Relaxed point defects in TeSO4 (Cc)

Each is one defect in a periodic cell, named by the atoms that it adds and removes. Nearby atoms may have rearranged, and its site needn't be the most stable one. Unless it was free, the lattice is the bulk crystal's, which may come from another functional.

O in place of one S atom (O41S9Te10, charge -1, atomic moments summing to 0.9 μB), loosely relaxed in r2SCAN:
60
Lattice="-0.6797 -6.1572 7.5817 -0.6797 6.1572 7.5817 -10.0407 0 3.7437" pbc="T T T"
O -0.921 0.651 1.393
O -2.031 -0.582 3.264
Te -2.193 1.399 3.752
O -4.92 -1.63 4.403
S -6.547 -1.538 4.717
O -2.973 3.144 4.944
O -3.271 0.619 5.103
O -8.152 1.119 5.3
O -0.489 1.083 5.45
Te -3.391 -1.373 5.613
O -2.162 -4.533 6.314
O -6.03 1.657 6.311
S -7.674 1.513 6.657
O -4.112 -3.095 6.784
O -8.028 2.961 6.89
O -4.41 -0.586 6.997
O -1.679 -1.518 7.235
O -9.264 -1.061 7.225
Te -4.501 1.434 7.502
O -7.124 -1.608 8.178
O -3.179 4.527 8.264
O -2.006 -1.815 8.488
S -8.768 -1.563 8.542
O -9.081 -3.029 8.638
S -4.82 4.623 8.604
O -5.145 3.118 8.738
O -1.82 -3.139 8.817
O -5.497 0.634 8.906
O -6.504 -5.027 9.085
O -2.626 1.171 9.077
Te -5.608 -1.353 9.378
Te -9.526 4.87 9.374
Te -1.658 4.802 9.461
O -4.39 -4.532 10.104
O -8.362 1.642 10.074
S -6.025 -4.588 10.414
S -2.113 1.578 10.407
S -9.98 1.59 10.481
O -6.33 -3.101 10.572
O -10.293 3.075 10.594
O -2.426 3.062 10.617
O -6.654 -0.588 10.767
O -10.491 5.682 10.799
O -7.684 5.024 10.943
O -3.858 -1.075 11.062
Te -10.689 -4.637 11.328
Te -6.834 1.373 11.281
O -9.31 -1.879 11.895
O -1.731 -1.552 12.051
S -3.355 -1.523 12.383
O -7.565 3.149 12.496
O -7.854 0.596 12.645
O -4.965 1.132 12.897
Te -8.002 -1.502 13.051
O -10.542 1.666 13.805
S -4.465 1.57 14.22
O -9.043 -0.631 14.514
O -5.999 -1.069 14.897
Te -9.005 1.276 14.961
O -10.055 0.648 16.433

O in place of one S atom (O41S9Te10, charge -3, atomic moments summing to 0.8 μB), loosely relaxed in r2SCAN:
60
Lattice="-0.6797 -6.1572 7.5817 -0.6797 6.1572 7.5817 -10.0407 0 3.7437" pbc="T T T"
O -0.959 0.767 1.492
O -2.001 -0.676 3.208
Te -2.12 1.197 3.718
O -4.893 -1.675 4.244
S -6.519 -1.568 4.489
O -3.321 0.489 5.032
O -3.101 3.187 5.037
O -8.038 1.436 5.315
O -0.598 0.675 5.457
Te -3.437 -1.529 5.574
O -5.887 1.575 6.281
O -4.451 -3.109 6.533
S -7.43 1.645 6.7
O -4.43 -0.656 6.922
O -7.62 3.103 7.031
O -9.073 -1.061 7.065
Te -4.264 1.315 7.463
O -2.074 -1.984 7.718
O -3.139 4.678 8.074
O -7.045 -1.669 8.159
S -8.646 -1.518 8.414
S -4.727 4.598 8.514
O -9.072 -2.979 8.593
O -4.934 3.086 8.633
O -2.643 -1.464 8.782
O -2.473 1.276 8.842
O -5.262 0.588 8.914
O -6.49 -4.965 9.048
Te -1.55 5.056 9.185
Te -5.48 -1.409 9.413
Te -9.747 4.823 9.453
O -4.366 -4.573 10.047
O -8.521 1.535 9.996
O -0.964 -3.092 10.104
S -2.177 1.52 10.322
S -5.953 -4.607 10.387
S -10.063 1.371 10.415
O -10.546 2.808 10.411
O -6.254 -3.12 10.629
O -2.533 2.915 10.617
O -6.664 -0.592 10.678
O -7.59 4.862 10.661
O -4.034 -1.121 11.05
O -10.494 5.481 10.988
Te -6.82 1.373 11.178
O -9.302 -1.905 12.027
Te -10.539 -3.56 12.182
O -2.008 -1.3 12.201
O -7.582 3.148 12.383
S -3.605 -1.5 12.46
O -7.902 0.594 12.536
O -5.177 1.192 12.508
Te -7.877 -1.363 13.141
O -3.146 1.716 13.687
O -10.556 1.6 13.863
S -4.59 1.572 13.929
O -8.939 -0.611 14.528
O -6.028 -1.093 14.846
Te -9.073 1.331 15.084
O -10.079 0.605 16.509

O in place of one S atom (O41S9Te10, charge -5, atomic moments summing to 0.9 μB), loosely relaxed in r2SCAN:
60
Lattice="-0.6797 -6.1572 7.5817 -0.6797 6.1572 7.5817 -10.0407 0 3.7437" pbc="T T T"
O -0.965 0.672 1.599
O -2.07 -0.739 3.193
Te -1.966 1.239 3.375
O -5.189 -1.742 4.143
S -6.573 -1.647 4.679
O -2.867 0.529 5.221
O -7.972 1.395 5.176
O -1.005 -1.547 5.441
Te -2.954 -1.356 5.595
O -5.864 1.692 6.334
S -7.515 1.533 6.564
O -2.644 -4.017 6.677
O -4.388 -0.572 6.945
O -7.86 2.958 7.005
O -9.041 -1.326 7.08
O -0.788 5.43 7.172
O -4.919 -3.384 7.318
O -2.059 -1.438 7.395
Te -4.319 1.25 7.467
Te -1.163 -3.059 7.971
O -3.192 4.578 8.096
O -6.945 -1.561 8.169
S -8.538 -1.566 8.455
S -4.842 4.589 8.515
O -9.958 1.318 8.6
O -8.781 -3.048 8.792
O -5.078 3.137 8.789
O -5.317 0.619 8.983
O -2.411 0.955 9.078
Te -1.618 4.913 9.173
O -6.613 -5.329 9.379
O -2.096 -2.997 9.536
Te -5.444 -1.32 9.494
Te -9.719 4.79 9.589
O -4.373 -4.775 10.022
S -9.797 1.398 10.082
O -8.2 1.672 10.126
S -2.077 1.451 10.444
O -10.373 2.735 10.536
S -5.948 -4.731 10.562
O -6.239 -3.257 10.588
O -2.483 2.875 10.551
O -6.644 -0.652 10.786
O -3.973 -0.815 11.12
O -8.097 4.93 11.052
Te -6.741 1.401 11.506
O -1.903 -1.469 12.114
O -9.726 -1.667 12.297
O -3.847 -2.911 12.377
S -3.493 -1.467 12.417
O -7.674 2.998 12.517
O -7.912 0.498 12.695
O -5.189 1.261 13.049
Te -8.109 -1.491 13.208
O -10.438 1.621 13.997
S -4.794 1.596 14.524
O -8.921 -0.696 14.731
O -6.069 -1.237 14.762
Te -8.984 1.283 15.247
O -10.096 0.604 16.624

Te in place of one O atom (O39S10Te11, charge +2), loosely relaxed in r2SCAN:
60
Lattice="-0.6797 -6.1572 7.5817 -0.6797 6.1572 7.5817 -10.0407 0 3.7437" pbc="T T T"
O -0.905 0.455 1.446
O -2.169 -0.695 3.334
Te -2.29 1.349 3.776
O -5.025 -1.539 4.32
S -6.659 -1.572 4.539
O -3.013 3.024 4.949
O -3.328 0.557 5.176
O -8.147 1.05 5.185
Te -3.493 -1.345 5.516
O -6.112 1.562 6.298
O -1.274 -1.033 6.611
S -7.721 1.502 6.569
O -8.076 2.978 6.686
S -3.618 -4.616 6.907
O -4.438 -0.677 7.031
O -9.314 -1.305 7.053
O -3.487 -3.107 7.622
Te -4.599 1.337 7.556
S -0.738 -0.848 7.984
O -7.214 -1.687 8.162
O -3.448 4.509 8.276
S -8.846 -1.611 8.445
S -5.035 4.566 8.484
O -9.161 -3.084 8.708
O -5.399 3.096 8.66
O -5.629 0.561 8.93
O -10.28 1.285 8.87
O -6.564 -4.945 8.973
Te -2.238 -2.646 9.126
O -2.793 1.068 9.165
Te -9.523 4.739 9.324
Te -5.751 -1.422 9.456
Te -1.851 4.635 9.525
O -8.22 1.665 10.028
O -4.508 -4.636 10.145
S -9.853 1.578 10.262
S -6.16 -4.638 10.374
S -2.29 1.47 10.514
O -6.44 -3.158 10.626
O -10.22 3.01 10.581
O -2.63 2.95 10.714
O -7.71 4.92 10.706
O -6.843 -0.622 10.766
O -10.442 5.469 10.846
Te -6.764 1.354 11.289
Te -10.547 -4.952 11.383
O -4.161 -0.985 11.452
O -9.435 -1.592 11.799
O -1.846 -1.561 12.057
O -7.59 3.102 12.342
S -3.423 -1.611 12.573
O -7.719 0.601 12.756
Te -7.819 -1.372 13.242
O -5.058 1.922 13.298
O -10.715 1.565 13.927
O -2.818 1.395 13.985
O -8.982 -0.634 14.532
O -6.127 -1.217 14.63
Te -9.126 1.394 15.085
O -10.08 0.563 16.505

Te in place of one O atom (O39S10Te11, charge +6), loosely relaxed in r2SCAN:
60
Lattice="-0.6797 -6.1572 7.5817 -0.6797 6.1572 7.5817 -10.0407 0 3.7437" pbc="T T T"
O -2.012 -0.6 3.318
Te -1.922 1.383 3.999
O -5.043 -1.662 4.367
S -6.697 -1.516 4.796
O -3.375 0.607 4.987
O -8.144 1.256 5.029
O -2.825 3.009 4.996
Te -3.51 -1.281 5.421
O -0.788 0.96 5.851
O -6.051 1.552 6.164
S -7.704 1.585 6.425
O -7.917 3.068 6.7
O -9.375 -1.365 7.008
O -4.429 -0.668 6.963
O -3.976 -3.807 7.126
O -1.521 -1.383 7.396
Te -4.581 1.381 7.416
O -7.347 -1.526 8.187
O -3.406 4.466 8.366
S -8.962 -1.605 8.453
O -5.418 3.085 8.534
O -1.58 -4.452 8.595
S -4.955 4.527 8.625
Te -3.064 -3.236 8.73
O -9.172 -3.083 8.716
O -5.618 0.641 8.845
O -2.589 1.11 9.062
O -6.631 -5.176 9.322
Te -5.845 -1.202 9.365
Te -9.51 4.776 9.509
Te -1.77 4.552 9.602
O -3.879 -4.397 9.985
O -8.565 1.506 10.276
S -2.105 1.445 10.403
S -6.298 -4.627 10.618
O -2.405 3 10.639
S -10.087 1.596 10.733
Te -10.287 -4.633 10.846
O -6.54 -3.202 10.757
O -3.693 -1.434 10.835
O -10.381 3.07 10.808
O -6.724 -0.505 10.855
O -10.529 5.762 10.868
O -7.852 5.141 11.055
Te -6.882 1.479 11.359
O -9.283 -1.531 11.895
O -1.676 -1.596 12.1
S -10.574 -0.835 12.058
S -3.297 -1.647 12.251
O -4.715 1.275 12.524
O -7.731 3.175 12.51
O -7.593 0.661 12.913
Te -7.542 -1.34 13.469
O -2.57 1.706 13.489
S -3.995 1.066 13.775
O -10.533 1.565 13.884
O -8.841 -0.607 14.668
O -6.068 -0.966 14.842
Te -8.985 1.359 15.057
O -10.008 0.585 16.526

Te in place of one O atom (O39S10Te11, charge -2), loosely relaxed in r2SCAN:
60
Lattice="-0.6797 -6.1572 7.5817 -0.6797 6.1572 7.5817 -10.0407 0 3.7437" pbc="T T T"
O -0.869 0.617 1.51
O -1.863 -0.705 3.296
Te -2.138 1.238 3.695
O -5.108 -1.648 4.313
S -6.654 -1.565 4.628
O -3.024 3.079 4.915
O -3.173 0.506 5.112
O -8.103 1.278 5.276
Te -3.476 -1.478 5.614
O -2.161 -4.309 6.321
O -5.979 1.719 6.275
S -7.575 1.59 6.635
O -4.302 -3.136 6.745
O -4.677 -0.598 6.816
O -8.966 -1.075 6.857
O -7.885 3.047 6.942
O -0.633 5.496 7.035
O -2.128 -1.242 7.145
Te -4.421 1.314 7.425
O -7.064 -1.739 8.185
O -3.154 4.569 8.233
S -8.663 -1.519 8.259
O -9.184 -2.946 8.392
O -5.069 3.083 8.628
O -2.256 -3.203 8.727
S -2.272 -1.638 8.71
S -4.725 4.572 8.758
O -5.392 0.601 8.895
O -2.532 1.138 8.938
O -10.375 1.009 9.052
O -6.641 -4.953 9.254
Te -1.546 4.812 9.327
Te -5.497 -1.378 9.438
Te -9.624 4.824 9.425
O -4.413 -4.777 10.114
O -8.309 1.567 10.11
S -2.067 1.5 10.316
S -9.943 1.47 10.405
S -6.014 -4.611 10.545
O -10.324 2.927 10.549
O -2.351 2.964 10.525
O -6.129 -3.107 10.747
O -6.606 -0.56 10.761
O -7.837 4.985 10.842
O -3.984 -1.092 11.094
Te -6.756 1.41 11.309
Te -9.465 -1.723 11.406
Te -10.707 -4.434 11.473
O -1.835 -1.593 11.987
S -3.403 -1.602 12.39
O -7.69 3.109 12.409
O -7.615 0.61 12.783
O -4.827 1.155 12.788
Te -7.69 -1.414 13.31
O -10.48 1.501 13.763
S -4.416 1.59 14.157
O -8.83 -0.619 14.653
Te -9.011 1.32 15.065
O -6.044 -0.858 15.243
O -10.12 0.644 16.444

Te in place of one O atom (O39S10Te11, charge +3, atomic moments summing to 0.7 μB), loosely relaxed in r2SCAN:
60
Lattice="-0.6797 -6.1572 7.5817 -0.6797 6.1572 7.5817 -10.0407 0 3.7437" pbc="T T T"
O -0.838 0.573 1.432
O -2.254 -0.646 3.233
Te -2.328 1.332 3.759
O -4.991 -1.578 4.256
S -6.589 -1.587 4.493
O -8.076 1.176 4.982
O -2.963 3.012 5.055
O -3.347 0.517 5.164
Te -3.462 -1.406 5.492
O -6.093 1.502 6.222
S -7.714 1.471 6.434
O -1.388 -0.909 6.744
O -8.031 2.937 6.696
S -3.529 -4.499 7.032
O -4.464 -0.813 6.992
O -9.502 -1.293 7.083
Te -4.625 1.251 7.511
O -2.709 -3.132 7.591
O -7.405 -1.646 8.146
S -0.777 -0.71 8.075
O -3.473 4.556 8.205
S -5.041 4.522 8.431
S -9.033 -1.627 8.473
O -5.366 3.043 8.582
O -9.297 -3.103 8.717
O -6.563 -4.936 8.946
O -5.696 0.513 8.87
O -10.224 1.318 8.864
O -2.844 1.053 9.228
Te -2.602 -2.265 9.418
Te -5.93 -1.443 9.391
Te -9.406 4.671 9.366
Te -1.868 4.683 9.485
O -8.153 1.651 10.037
O -4.564 -4.55 10.182
S -9.787 1.576 10.251
S -6.213 -4.633 10.368
S -2.323 1.523 10.544
O -6.571 -3.165 10.609
O -10.122 3.02 10.608
O -7.638 4.86 10.628
O -2.629 3.028 10.654
O -6.841 -0.631 10.816
O -10.298 5.438 10.91
O -3.905 -1.177 11.182
Te -10.542 -5.016 11.256
Te -6.743 1.356 11.345
O -9.616 -1.626 11.926
O -1.819 -1.565 12.178
O -7.577 3.103 12.336
S -3.384 -1.644 12.536
O -7.692 0.599 12.8
Te -7.821 -1.405 13.287
O -5 2.253 13.515
O -2.941 1.033 13.949
O -10.757 1.539 13.973
O -6.147 -1.251 14.561
O -8.971 -0.64 14.583
Te -9.141 1.377 15.109
O -10.04 0.534 16.57

Te in place of one O atom (O39S10Te11, charge +1, atomic moments summing to 0.6 μB), loosely relaxed in r2SCAN:
60
Lattice="-0.6797 -6.1572 7.5817 -0.6797 6.1572 7.5817 -10.0407 0 3.7437" pbc="T T T"
O -0.98 0.516 1.407
O -2.144 -0.673 3.316
Te -2.3 1.327 3.811
O -4.961 -1.674 4.435
S -6.611 -1.585 4.687
O -2.98 3.038 5.013
O -3.335 0.541 5.187
O -8.158 1.135 5.194
Te -3.439 -1.426 5.608
O -6.067 1.559 6.291
S -7.701 1.537 6.559
O -8.003 3.025 6.731
O -1.245 -0.968 6.797
O -4.044 -3.197 6.975
O -9.282 -1.231 7.096
O -4.372 -0.671 7.086
Te -4.558 1.339 7.537
O -7.181 -1.663 8.184
O -3.387 4.513 8.267
S -8.817 -1.581 8.469
S -4.992 4.564 8.539
O -9.141 -3.053 8.712
O -5.336 3.091 8.699
O -5.592 0.57 8.92
O -10.373 1.297 8.901
O -6.602 -4.993 9.049
Te -2.118 -2.631 9.183
O -2.731 1.037 9.163
Te -9.546 4.769 9.382
Te -5.703 -1.404 9.454
Te -1.828 4.699 9.486
O -8.32 1.659 10.05
O -4.527 -4.611 10.169
S -9.922 1.606 10.292
S -6.162 -4.626 10.424
S -2.251 1.493 10.503
O -6.448 -3.136 10.625
O -10.272 3.054 10.593
O -2.618 2.967 10.654
O -6.773 -0.606 10.794
O -7.683 4.934 10.878
O -10.494 5.521 10.851
Te -10.702 -4.843 11.302
O -4.05 -1.07 11.318
Te -6.794 1.387 11.286
O -9.346 -1.633 11.851
S -10.71 -0.848 11.908
O -1.805 -1.567 12.096
S -3.413 -1.602 12.542
O -7.599 3.098 12.478
O -7.778 0.606 12.717
O -5 1.302 12.815
Te -7.814 -1.365 13.24
O -2.893 1.434 13.903
O -10.672 1.634 13.923
S -4.506 1.481 14.209
O -8.976 -0.614 14.536
O -6.12 -1.171 14.739
Te -9.106 1.395 15.091
O -10.106 0.59 16.488

Te in place of one O atom (O39S10Te11, charge +5, atomic moments summing to 0.8 μB), loosely relaxed in r2SCAN:
60
Lattice="-0.6797 -6.1572 7.5817 -0.6797 6.1572 7.5817 -10.0407 0 3.7437" pbc="T T T"
O -0.877 0.456 1.466
O -2.195 -0.742 3.32
Te -2.374 1.466 3.825
O -4.888 -1.509 4.294
S -6.548 -1.55 4.55
O -8.118 1.169 5.063
O -2.959 2.954 5.114
Te -3.215 -1.481 5.219
O -3.247 0.479 5.205
O -4.234 -3.644 6.051
O -1.034 -1.141 6.342
O -6.092 1.564 6.26
S -7.759 1.5 6.477
O -8.044 2.983 6.724
O -9.388 -1.296 6.907
S -3.554 -4.416 7.108
O -3.788 -0.941 7.21
Te -4.739 1.524 7.637
O -2.621 -3.336 7.945
O -7.357 -1.745 8.08
S -8.989 -1.639 8.328
O -3.521 4.567 8.26
S -5.046 4.63 8.492
O -9.365 -3.094 8.559
O -5.464 3.117 8.674
Te -2.886 -1.5 8.81
O -5.736 0.526 8.847
O -10.216 1.298 8.838
O -6.587 -4.933 8.985
O -2.86 0.664 9.264
Te -9.496 4.714 9.318
Te -6.034 -1.477 9.479
Te -1.811 4.686 9.493
O -8.173 1.728 10.049
O -4.593 -4.425 10.24
S -9.772 1.598 10.21
S -6.251 -4.607 10.394
O -2.768 2.735 10.526
O -6.675 -3.134 10.625
S -2.299 1.314 10.594
O -10.214 2.962 10.631
O -7.632 4.933 10.737
O -7.029 -0.597 10.777
O -10.384 5.423 10.882
Te -10.634 -5.032 11.273
O -4.131 -1.158 11.426
S -10.595 -0.778 11.425
Te -6.793 1.373 11.397
O -9.538 -1.723 11.886
O -1.846 -1.605 12.11
O -7.492 3.118 12.366
S -3.408 -1.648 12.619
O -7.734 0.607 12.838
Te -7.813 -1.425 13.338
O -10.787 1.385 13.9
O -2.991 1.051 13.995
O -6.179 -1.194 14.636
O -8.994 -0.67 14.614
Te -9.159 1.339 15.071
O -10.1 0.537 16.545

Te in place of one O atom (O39S10Te11, charge -1, atomic moments summing to 0.6 μB), loosely relaxed in r2SCAN:
60
Lattice="-0.6797 -6.1572 7.5817 -0.6797 6.1572 7.5817 -10.0407 0 3.7437" pbc="T T T"
O -0.958 0.515 1.401
O -1.893 -0.71 3.31
Te -2.156 1.271 3.712
O -5.117 -1.608 4.332
S -6.674 -1.526 4.666
O -2.939 3.067 4.89
O -3.196 0.525 5.112
O -8.164 1.255 5.308
Te -3.482 -1.461 5.567
O -2.181 -4.493 6.279
O -6.007 1.682 6.264
S -7.621 1.602 6.643
O -4.251 -3.186 6.737
O -8.991 -1.124 6.874
O -4.615 -0.618 6.854
O -7.894 3.073 6.923
O -2.073 -1.305 7.077
Te -4.477 1.333 7.434
Te -0.72 -4.698 7.602
O -7.057 -1.712 8.191
S -8.67 -1.499 8.287
O -3.211 4.465 8.268
O -9.155 -2.934 8.477
S -2.037 -1.717 8.612
O -5.187 3.063 8.635
O -2.042 -3.272 8.681
S -4.788 4.535 8.79
O -5.444 0.597 8.89
O -2.547 1.099 9.006
O -10.427 1.102 9.076
O -6.631 -4.927 9.242
Te -5.527 -1.366 9.441
Te -1.63 4.697 9.4
Te -9.538 4.84 9.38
O -4.41 -4.707 10.114
O -8.345 1.584 10.131
S -2.071 1.48 10.365
S -9.967 1.567 10.418
S -6.016 -4.575 10.536
O -10.279 3.055 10.539
O -2.407 2.952 10.577
O -6.164 -3.07 10.736
O -10.617 5.584 10.734
O -6.586 -0.548 10.791
O -7.861 5.053 10.889
O -3.893 -1.124 11.052
Te -6.764 1.433 11.31
Te -9.46 -1.64 11.387
O -1.752 -1.587 11.977
S -3.333 -1.6 12.357
O -7.697 3.15 12.422
O -4.858 1.148 12.719
O -7.588 0.658 12.815
Te -7.679 -1.376 13.326
O -10.492 1.559 13.804
S -4.479 1.524 14.113
O -8.834 -0.57 14.659
Te -8.988 1.378 15.073
O -6.072 -0.85 15.291
O -10.081 0.677 16.465

Te in place of one S atom (O40S9Te11, charge +2), loosely relaxed in r2SCAN:
60
Lattice="-0.6797 -6.1572 7.5817 -0.6797 6.1572 7.5817 -10.0407 0 3.7437" pbc="T T T"
O -0.904 0.527 1.453
O -2.117 -0.594 3.325
Te -2.225 1.401 3.743
S -6.829 -1.238 4.602
O -5.448 -0.81 4.853
O -7.775 -0.156 5.16
O -3.089 0.686 5.272
Te -3.325 -1.263 5.705
O -8.381 2.15 6.092
O -2.117 -4.629 6.316
O -6.102 1.52 6.44
O -1.55 -1.304 6.59
S -7.535 1.108 6.652
O -3.977 -3.095 6.952
O -9.394 -1.242 7.287
O -4.041 -0.51 7.312
Te -4.341 1.489 7.75
O -7.273 -1.506 8.341
O -3.316 4.568 8.291
Te -1.238 -1.375 8.472
S -4.932 4.658 8.535
O -1.499 -3.192 8.638
S -8.861 -1.576 8.631
O -9.078 -3.104 8.834
O -10.318 1.306 8.835
O -5.244 3.171 8.83
O -6.56 -4.772 8.927
O -2.689 1.322 9.034
O -5.436 0.666 9.082
Te -5.579 -1.43 9.419
Te -9.577 4.747 9.41
Te -1.774 4.757 9.516
O -8.284 1.488 10.07
O -4.55 -4.646 10.164
S -9.95 1.508 10.268
S -6.135 -4.538 10.364
S -2.3 1.593 10.539
O -6.343 -3.034 10.634
O -10.227 2.942 10.635
O -3.747 -1.324 10.663
O -7.748 4.993 10.711
O -2.632 3.035 10.773
O -10.652 5.479 10.772
O -6.488 -0.572 10.927
Te -6.701 1.344 11.202
Te -10.711 -4.831 11.323
O -1.794 -1.525 11.943
O -9.387 -1.427 11.903
S -3.379 -1.532 12.149
O -3.694 -2.983 12.459
O -7.666 0.672 12.742
O -4.858 1.449 12.718
O -7.818 3.595 12.702
Te -7.884 -1.223 13.144
O -10.77 1.563 14.034
S -4.461 1.611 14.154
O -8.962 -0.655 14.566
O -6.057 -1.209 14.727
Te -9.095 1.444 15.214
O -10.048 0.568 16.58

S in place of one O atom (O39S11Te10, charge +2), loosely relaxed in r2SCAN:
60
Lattice="-0.6797 -6.1572 7.5817 -0.6797 6.1572 7.5817 -10.0407 0 3.7437" pbc="T T T"
O -0.978 0.592 1.322
O -2.198 -0.54 3.243
Te -2.25 1.422 3.753
S -6.58 -1.411 4.457
O -5.244 -0.887 4.77
O -3.072 3.147 4.911
S -8.005 -0.176 5.323
O -2.997 0.66 5.328
Te -3.203 -1.287 5.79
O -2.146 -4.562 6.249
O -5.912 1.59 6.433
O -8.139 2.545 6.39
O -1.427 -1.307 6.801
O -4.038 -3.108 6.882
S -7.359 1.402 6.871
O -0.644 5.462 6.929
O -4.053 -0.54 7.301
O -9.608 -1.289 7.557
Te -4.248 1.45 7.773
O -3.33 4.566 8.211
O -7.289 -1.521 8.284
S -1.093 -1.546 8.343
S -4.968 4.639 8.49
O -1.396 -2.98 8.584
S -8.865 -1.617 8.776
O -10.268 1.299 8.807
O -5.242 3.157 8.793
O -6.613 -4.869 9.034
O -9.013 -3.155 8.977
O -5.408 0.639 9.052
O -2.653 1.155 9.147
Te -9.66 4.687 9.254
Te -5.638 -1.418 9.408
Te -1.847 4.797 9.471
O -8.271 1.668 10.055
O -4.584 -4.613 10.229
S -9.916 1.548 10.234
S -6.183 -4.537 10.441
O -10.289 2.997 10.538
O -6.412 -3.032 10.64
S -2.24 1.626 10.556
O -7.562 4.858 10.612
O -2.691 3.069 10.651
O -6.643 -0.565 10.838
O -3.93 -1.174 10.883
Te -10.693 -4.913 11.169
Te -6.719 1.362 11.211
O -1.832 -1.611 11.893
O -9.54 -1.494 11.887
S -3.449 -1.542 12.257
O -7.471 3.395 12.552
O -7.801 0.686 12.663
O -4.962 1.257 12.812
Te -7.985 -1.212 13.124
O -10.706 1.76 14.038
S -4.476 1.577 14.185
O -9.011 -0.611 14.559
O -6.117 -1.226 14.689
Te -9.098 1.469 15.225
O -10.124 0.553 16.521

S in place of one O atom (O39S11Te10, charge +4), loosely relaxed in r2SCAN:
60
Lattice="-0.6797 -6.1572 7.5817 -0.6797 6.1572 7.5817 -10.0407 0 3.7437" pbc="T T T"
O -1.045 0.51 1.413
O -2.342 -0.649 3.229
Te -2.326 1.359 3.689
O -4.92 -1.568 4.275
S -6.571 -1.52 4.572
O -2.96 3.152 4.899
O -3.247 0.625 5.181
O -8.193 1.277 5.278
Te -3.48 -1.367 5.556
O -6.059 1.563 6.305
O -2.196 -4.493 6.458
S -7.663 1.611 6.639
O -4.23 -3.154 6.735
O -4.58 -0.637 6.923
O -7.83 3.128 6.865
O -9.523 -1.03 7.312
Te -4.527 1.261 7.484
O -2.192 -1.255 7.873
O -3.483 4.506 8.182
O -7.439 -1.198 8.44
S -5.058 4.546 8.397
S -8.865 -1.556 8.49
O -5.434 3.143 8.643
O -9.088 -2.981 8.735
O -10.115 1.642 8.76
O -6.546 -4.853 8.926
O -5.428 0.568 9.006
S -1.55 -1.566 9.123
O -1.198 -2.968 9.281
O -2.724 1.153 9.267
Te -5.507 -1.371 9.546
Te -1.964 4.652 9.509
O -4.518 -4.508 10.099
S -9.593 1.252 10.058
O -8.122 1.496 10.064
S -9.786 -0.843 10.197
S -6.161 -4.562 10.347
O -6.446 -3.091 10.628
O -3.656 -1.396 10.647
S -2.232 1.552 10.59
O -7.675 4.947 10.733
O -2.579 3.057 10.769
O -10.487 5.493 10.815
O -6.303 -0.593 11.073
O -10.282 1.72 11.214
Te -10.691 -4.93 11.398
Te -6.473 1.391 11.492
O -1.748 -1.485 12.025
S -3.334 -1.563 12.181
O -7.523 3.178 12.441
O -4.768 1.196 12.708
O -7.52 0.627 12.892
Te -7.675 -1.394 13.33
O -10.643 1.645 14.041
S -4.478 1.565 14.184
O -6.049 -1.339 14.371
O -8.853 -0.578 14.626
Te -8.986 1.388 15.02
O -9.947 0.603 16.539
Te -10.116 -1.27 16.913

S in place of one O atom (O39S11Te10, charge -2), loosely relaxed in r2SCAN:
60
Lattice="-0.6797 -6.1572 7.5817 -0.6797 6.1572 7.5817 -10.0407 0 3.7437" pbc="T T T"
O -0.9 0.617 1.472
O -1.907 -0.642 3.311
Te -2.144 1.317 3.752
O -5.067 -1.637 4.353
S -6.611 -1.555 4.625
O -3.004 3.105 4.941
O -3.19 0.559 5.139
O -8.148 1.183 5.287
Te -3.41 -1.429 5.656
O -6.024 1.721 6.288
O -2.192 -4.452 6.359
S -7.649 1.558 6.641
O -4.221 -3.104 6.822
O -4.618 -0.577 6.865
O -8.008 2.999 6.898
O -9.077 -1.113 7
O -2.02 -1.187 7.129
Te -4.484 1.375 7.437
Te -0.712 -4.486 7.715
O -7.06 -1.666 8.174
O -3.162 4.546 8.272
S -8.678 -1.541 8.385
O -9.086 -2.992 8.537
S -4.783 4.599 8.646
O -2.028 -3.186 8.705
S -2.15 -1.581 8.691
O -5.108 3.1 8.698
O -5.438 0.626 8.897
O -2.576 1.203 9.018
O -6.516 -5.002 9.128
O -10.43 1.054 9.091
Te -5.513 -1.352 9.41
Te -1.59 4.789 9.415
Te -9.57 4.859 9.438
O -4.369 -4.677 10.117
O -8.326 1.583 10.077
S -9.95 1.5 10.435
S -2.076 1.554 10.377
S -5.992 -4.611 10.457
O -6.201 -3.117 10.641
O -10.303 2.961 10.606
O -2.367 3.025 10.613
O -6.592 -0.561 10.761
O -7.766 4.98 10.817
O -10.565 5.615 10.815
O -3.951 -1.069 11.128
Te -6.781 1.411 11.282
S -9.37 -1.822 11.486
O -1.806 -1.563 12.049
S -3.385 -1.562 12.422
O -7.665 3.122 12.404
O -7.716 0.61 12.707
O -4.921 1.187 12.856
Te -7.876 -1.445 13.106
O -10.502 1.6 13.799
S -4.481 1.585 14.22
O -8.947 -0.619 14.544
O -5.983 -1.008 14.978
Te -8.985 1.291 15.018
O -10.049 0.643 16.457
